Relaxed structures from a DFT study of an O vacancy holding one H in amorphous Ga-Zn oxide (Ga:Zn = 1:1)

They can include metastable forms and reference structures, such as a clean host or a free molecule. Learned potentials proposed many of the starting structures, and made any amorphous part.

A periodic cell (Ga36HO89Zn36, charge +1), relaxed in r2SCAN:
162
Lattice="12.7133 0 0 0 12.7133 0 0 0 12.7133" pbc="T T T"
O 2.976 1.587 0.066
Zn 3.702 9.057 0.063
Zn 10.111 10.632 0.06
Zn 2.795 12.229 0.055
Ga 7.063 9.336 0.198
Ga 4.473 6.096 0.426
O 9.715 3.514 0.486
O 5.36 9.871 0.53
O 8.213 10.738 0.574
O 10.848 8.723 0.747
Zn 5.043 1.822 0.8
Ga 1.453 2.342 0.837
O 3.005 5.037 0.883
O 0.52 6.711 0.866
Zn 12.516 12.193 0.912
O 5.858 12.639 0.966
O 7.032 2.543 1.069
Ga 7.754 12.472 1.142
O 7.567 7.936 1.269
O 0.193 1.21 1.488
Ga 6.349 4.174 1.524
O 3.066 8.139 1.677
O 10.899 11.461 1.678
O 3.257 11.35 1.757
Zn 9.525 4.76 1.894
Zn 9.305 8.204 1.88
O 0.603 10.306 1.868
Ga 5.075 11.134 1.855
Zn 1.238 8.167 2.034
O 4.806 3.286 2.201
O 5.18 6.33 2.18
O 10.161 6.505 2.296
Ga 11.563 9.742 2.301
O 1.804 3.046 2.501
Ga 3.134 4.26 2.747
O 7.563 4.874 2.732
Zn 7.01 6.803 2.72
O 8.191 0.013 2.874
Ga 1.879 11.047 3.005
Ga 3.852 7.281 3.083
O 9.908 9.584 3.226
O 12.446 8.269 3.309
O 6.071 10.749 3.315
Zn 9.791 11.777 3.346
Zn 0.702 1.5 3.388
O 9.895 3.798 3.566
O 2.742 5.903 3.591
Ga 11.398 6.737 3.604
O 12.481 5.283 3.803
Ga 5.148 2.442 3.899
O 1.646 12.606 3.899
O 4.849 0.674 3.994
Zn 6.63 12.499 4.044
Ga 8.194 3.729 4.238
O 1.963 9.602 4.215
Ga 11.496 3.886 4.442
O 4.54 8.38 4.351
Zn 6.321 9.215 4.387
O 3.832 3.558 4.497
O 7.578 7.635 4.472
O 6.849 2.541 4.554
O 12.273 2.293 4.681
Zn 9.442 8.591 4.811
Zn 1.374 5.617 4.889
Zn 3.191 0.221 5.014
O 10.645 12.252 4.961
Zn 0.376 8.82 5.175
O 10.767 7.255 5.267
Ga 3.438 9.554 5.283
Zn 10.893 1.276 5.631
O 8.157 4.896 5.716
O 3.791 11.25 5.78
O 9.219 2.407 5.892
Ga 7.431 6.563 6.002
O 7.026 12.402 6.038
Ga 3.075 3.313 6.137
Zn 7.508 1.565 6.249
O 1.526 4.229 6.198
O 0.891 7.081 6.177
O 11.214 4.516 6.281
O 6.271 9.603 6.322
O 9.486 9.832 6.253
Zn 11.13 11.007 6.288
O 2.829 1.526 6.49
Zn 11.668 6.412 6.742
O 12.667 9.928 6.663
Zn 5.416 11.451 6.702
Ga 9.491 4.006 6.759
O 5.669 6.617 6.753
Zn 8.029 10.956 6.81
O 3.441 8.573 6.917
Zn 0.071 3.399 7.139
O 4.443 3.786 7.344
Ga 5.296 8.408 7.318
O 11.595 1.905 7.417
O 8.369 7.008 7.496
Ga 2.14 7.376 7.505
Zn 9.146 8.692 7.772
O 6.991 2.284 7.99
Ga 4.897 5.431 7.979
Zn 1.053 10.373 8.137
O 10.741 11.878 8.095
Zn 2.294 1.131 8.247
Zn 5.163 2.268 8.291
O 3.151 6.071 8.412
O 9.099 4.185 8.535
O 8.156 10.187 8.619
O 5.228 11.117 8.6
Ga 10.892 0.898 8.737
O 11.646 6.342 8.71
O 1.242 8.29 8.849
O 2.127 11.874 8.763
O 0.959 3.853 8.921
Zn 7.892 5.775 8.949
O 5.647 8.555 9.088
O 4.088 1.062 9.213
Ga 8.245 2.679 9.261
O 10.525 8.885 9.277
Ga 12.183 7.949 9.407
O 9.169 1.087 9.498
O 6.019 5.51 9.483
Ga 10.857 10.72 9.487
Ga 3.853 11.888 9.471
Ga 2.395 4.775 9.605
Ga 6.6 10.177 9.582
O 12.685 10.654 9.829
Ga 10.672 5.398 10.062
O 12.008 1.061 10.17
O 1.767 1.666 10.174
Ga 0.138 2.748 10.181
O 3.786 3.779 10.301
O 9.114 6.389 10.279
Zn 0.811 12.564 10.297
O 11.208 3.643 10.36
Zn 8.938 8.247 10.429
Zn 5.724 7.297 10.514
O 6.975 11.734 10.633
Zn 2.05 7.732 10.777
Ga 8.613 12.514 10.753
Ga 3.494 2.002 10.901
O 7.68 3.255 10.888
O 9.915 11.254 10.944
Zn 5.766 3.912 10.991
O 1.785 5.878 10.964
O 7.251 8.83 11.105
O 12.569 8.203 11.183
O 3.97 11.87 11.278
O 5.272 1.927 11.546
O 2.236 9.396 11.606
Ga 0.536 10.099 11.596
Zn 5.677 12.698 11.606
O 11.233 5.806 11.841
O 4.339 7.342 11.82
O 1.023 11.918 12.115
Zn 11.333 3.89 12.344
H 11.879 10.405 12.337
O 8.519 0.705 12.397
O 0.625 3.616 12.385
Ga 8.32 2.572 12.494
O 5.858 4.964 12.648
Ga 11.769 7.323 12.634
Ga 1.411 5.341 12.701

A periodic cell (Ga36HO89Zn36, charge +1), relaxed in HSE06:
162
Lattice="12.7133 0 0 0 12.7133 0 0 0 12.7133" pbc="T T T"
Ga 1.44 5.363 0.021
O 2.956 1.602 0.06
Zn 3.705 9.023 0.062
Zn 10.094 10.641 0.065
Zn 2.785 12.247 0.064
Ga 7.054 9.337 0.2
Ga 4.506 6.086 0.447
O 9.726 3.52 0.461
O 5.354 9.877 0.52
O 8.197 10.742 0.566
O 10.855 8.724 0.739
Zn 5.04 1.818 0.797
O 0.547 6.758 0.849
Ga 1.458 2.367 0.871
O 3.03 5.053 0.91
Zn 12.52 12.208 0.92
O 5.853 12.636 0.962
O 7.05 2.527 1.053
Ga 7.745 12.476 1.134
O 7.572 7.946 1.27
O 0.214 1.214 1.511
Ga 6.372 4.145 1.521
O 3.074 8.17 1.712
O 10.901 11.462 1.666
Ga 5.066 11.13 1.845
O 3.253 11.374 1.77
Zn 9.535 4.751 1.887
Zn 9.317 8.198 1.865
O 0.599 10.325 1.894
Zn 1.241 8.212 2.028
O 4.83 3.276 2.205
O 5.187 6.343 2.195
O 10.159 6.501 2.308
Ga 11.561 9.746 2.293
O 1.856 3.028 2.537
O 7.57 4.866 2.721
Zn 7.019 6.799 2.715
Ga 3.166 4.261 2.763
O 8.184 12.712 2.864
Ga 1.884 11.059 3.022
Ga 3.854 7.282 3.092
O 9.913 9.579 3.214
O 12.444 8.28 3.308
O 6.053 10.736 3.305
Zn 9.798 11.79 3.334
Zn 0.722 1.504 3.409
O 9.89 3.783 3.561
O 2.763 5.897 3.602
Ga 11.4 6.753 3.602
O 12.468 5.292 3.802
Ga 5.169 2.439 3.901
O 1.656 12.607 3.922
O 4.861 0.681 4.001
Zn 6.625 12.473 4.041
Ga 8.191 3.741 4.227
O 1.969 9.615 4.227
Ga 11.485 3.896 4.432
O 4.528 8.372 4.371
Zn 6.301 9.21 4.398
O 6.867 2.543 4.548
O 3.882 3.576 4.505
O 7.57 7.63 4.477
O 12.274 2.315 4.683
Zn 9.44 8.588 4.801
Zn 1.373 5.617 4.874
O 10.67 12.251 4.943
Zn 3.209 0.221 5.022
Zn 0.386 8.821 5.176
O 10.773 7.26 5.265
Ga 3.438 9.554 5.293
Zn 10.899 1.277 5.612
O 8.157 4.896 5.707
O 3.795 11.245 5.789
O 9.226 2.392 5.904
Ga 7.422 6.559 6.003
O 7.024 12.389 6.034
Ga 3.099 3.325 6.128
Zn 7.506 1.557 6.241
O 1.54 4.214 6.16
O 0.897 7.075 6.177
O 9.474 9.828 6.242
O 11.201 4.51 6.272
O 6.261 9.597 6.333
Zn 11.118 11.001 6.282
O 2.862 1.542 6.495
Ga 9.482 3.994 6.749
Zn 11.673 6.4 6.733
O 12.67 9.939 6.653
Zn 5.415 11.443 6.719
O 5.666 6.618 6.765
Zn 8.023 10.949 6.817
O 3.437 8.571 6.924
Zn 0.076 3.382 7.075
Ga 5.29 8.405 7.327
O 11.619 1.878 7.414
O 4.441 3.803 7.351
O 8.355 7.006 7.493
Ga 2.139 7.376 7.504
Zn 9.133 8.692 7.761
O 6.963 2.229 7.992
Ga 4.89 5.44 7.993
Zn 1.041 10.384 8.135
O 10.719 11.856 8.092
Zn 2.299 1.118 8.237
Zn 5.133 2.269 8.282
O 3.14 6.07 8.415
O 9.065 4.146 8.512
O 8.141 10.177 8.62
O 5.216 11.124 8.618
Ga 10.867 0.875 8.706
O 11.639 6.352 8.71
O 1.226 8.289 8.835
O 2.118 11.88 8.77
O 0.965 3.858 8.877
Zn 7.905 5.751 8.942
O 5.636 8.562 9.094
O 4.068 1.064 9.228
Ga 8.217 2.651 9.244
O 10.511 8.888 9.273
Ga 12.166 7.964 9.386
O 9.161 1.073 9.486
O 6.019 5.516 9.484
Ga 10.851 10.715 9.493
Ga 3.841 11.893 9.482
Ga 2.384 4.774 9.611
Ga 6.593 10.179 9.585
O 12.675 10.653 9.829
O 11.988 1.055 10.128
Ga 0.106 2.729 10.07
Ga 10.699 5.423 10.09
O 1.74 1.686 10.165
O 3.774 3.776 10.294
O 9.123 6.377 10.269
Zn 0.8 12.578 10.304
O 11.244 3.671 10.367
Zn 8.928 8.229 10.434
Zn 5.722 7.3 10.516
O 6.973 11.739 10.629
Zn 1.99 7.732 10.76
Ga 8.611 12.509 10.752
Ga 3.471 2.011 10.905
O 7.671 3.222 10.877
O 9.919 11.258 10.946
Zn 5.763 3.903 11.005
O 1.797 5.869 10.981
O 7.251 8.834 11.109
O 12.561 8.2 11.157
O 3.955 11.879 11.283
O 5.249 1.928 11.549
O 2.225 9.378 11.616
Ga 0.544 10.11 11.59
Zn 5.667 12.698 11.601
O 11.218 5.824 11.864
O 4.372 7.329 11.851
O 1.016 11.924 12.113
O 8.526 0.7 12.392
Zn 11.372 3.899 12.355
H 11.902 10.369 12.361
Ga 8.338 2.567 12.482
O 0.632 3.674 12.5
Ga 11.789 7.339 12.625
O 5.875 4.949 12.663
